Relaxed surfaces of SrIn2O4 (Pnma)

Miller indices refer to the conventional cell with roughly a = 9.8 Å, b = 3.3 Å, c = 11.4 Å. A slab's termination, or an adsorbate's site, needn't be the most stable one. Unless it was free, the lattice is the bulk crystal's, which may come from another functional.

A (001) slab (16 In, 32 O and 8 Sr atoms), relaxed in r2SCAN with the first 32 atoms held:
56
Lattice="3.2758 0 0 0 9.8497 0 0 0 37.7072" pbc="T T F"
O 0.819 7.814 12.126
O 2.457 5.148 12.71
O 2.457 0.223 13.466
O 0.819 2.889 14.05
Sr 2.457 7.444 14.211
In 0.819 0.8 14.747
In 2.457 4.241 14.687
O 0.819 5.718 15.112
O 0.819 8.659 15.727
O 2.457 1.19 16.214
O 2.457 4.132 16.829
In 2.457 9.05 17.195
In 0.819 5.609 17.255
Sr 0.819 2.405 17.73
O 2.457 6.961 17.892
O 0.819 9.627 18.476
O 0.819 4.702 19.231
O 2.457 2.036 19.815
Sr 0.819 7.33 19.977
In 0.819 0.684 20.452
In 2.457 4.125 20.513
O 2.457 9.057 20.878
O 2.457 6.115 21.493
O 0.819 3.735 21.98
O 0.819 0.793 22.595
In 0.819 5.724 22.96
In 2.457 9.165 23.02
Sr 2.457 2.52 23.496
O 0.819 7.814 23.658
O 2.457 5.148 24.241
O 2.457 0.223 24.997
O 0.819 2.889 25.581
O 0.819 5.005 7.851
O 2.457 2.047 8.467
Sr 0.819 7.243 8.584
In 2.457 4.164 8.844
In 0.819 0.876 8.974
O 2.457 9.143 9.07
O 2.457 6.258 10.063
O 0.819 3.742 10.455
O 0.819 0.708 11.076
In 0.819 5.689 11.439
In 2.457 9.134 11.482
Sr 2.457 2.544 11.936
Sr 2.457 7.469 25.772
In 2.457 4.209 26.225
In 0.819 0.764 26.268
O 0.819 5.633 26.631
O 0.819 8.666 27.252
O 2.457 1.333 27.644
O 2.457 4.219 28.637
In 0.819 5.8 28.733
In 2.457 9.089 28.863
Sr 0.819 2.319 29.123
O 2.457 6.972 29.24
O 0.819 0.081 29.856
